Relaxed structures from a DFT study of gaseous Mn2(CO)10; name: dimanganese decacarbonyl

They can include metastable forms and fragments. An ion may have rearranged or come apart. Learned potentials proposed many of the starting structures.

The neutral form of (Mn(CO)5)2 (10 C, 2 Mn and 10 O atoms, singlet), relaxed in ωB97X-D3(BJ):
22
pbc="F F F"
Mn -1.065 -0.89 -0.272
C -2.166 0.401 0.474
O -2.86 1.184 0.928
C 0.231 -2.018 -0.966
O 1.014 -2.727 -1.397
C -2.424 -2.028 -0.621
O -3.283 -2.749 -0.842
C 1.973 -0.594 0.913
O 2.546 -1.496 1.311
C -0.747 -1.581 1.418
O -0.567 -2.02 2.456
Mn 1.067 0.891 0.272
C 0.278 1.116 1.934
O -0.192 1.266 2.962
C 1.658 0.501 -1.441
O 2.037 0.274 -2.493
C 2.425 2.031 0.619
O 3.283 2.752 0.84
C -1.187 -0.035 -1.912
O -1.277 0.479 -2.926
C -0.038 2.21 -0.418
O -0.704 3.035 -0.839

The cation of (Mn(CO)5)2 (10 C, 2 Mn and 10 O atoms, charge +1, doublet), relaxed in ωB97X-D3(BJ):
22
pbc="F F F"
Mn -1.127 -0.857 -0.115
C -2.454 0.304 0.613
O -3.25 0.993 1.023
C 0.238 -1.905 -0.852
O 1.024 -2.569 -1.331
C -2.402 -2.094 -0.656
O -3.181 -2.847 -0.982
C 2.165 -0.565 0.808
O 2.787 -1.393 1.261
C -0.891 -1.744 1.553
O -0.746 -2.295 2.529
Mn 1.128 0.857 0.111
C 0.251 0.972 1.756
O -0.229 1.099 2.778
C 1.926 0.66 -1.615
O 2.398 0.55 -2.635
C 2.399 2.09 0.668
O 3.175 2.842 1.005
C -1.257 0.026 -1.764
O -1.348 0.514 -2.784
C 0.025 2.252 -0.517
O -0.631 3.111 -0.855

The anion of (Mn(CO)5)2 (10 C, 2 Mn and 10 O atoms, charge -1, doublet), relaxed in ωB97X-D3(BJ):
22
pbc="F F F"
Mn 1.629 -0.231 0.452
C 0.908 0.047 2.118
O 0.477 0.218 3.17
C 1.064 -1.975 0.546
O 0.731 -3.074 0.612
C 1.661 1.589 0.21
O 1.703 2.729 0.066
C 3.337 -0.473 0.929
O 4.44 -0.63 1.237
C 1.811 -0.433 -1.363
O 1.948 -0.563 -2.498
Mn -1.628 0.231 -0.453
C -1.249 -1.238 -1.488
O -1.033 -2.157 -2.144
C -0.833 1.284 -1.73
O -0.356 1.949 -2.538
C -1.891 -0.896 0.973
O -2.08 -1.6 1.862
C -3.337 0.471 -0.928
O -4.441 0.626 -1.234
C -1.468 1.624 0.732
O -1.391 2.503 1.47
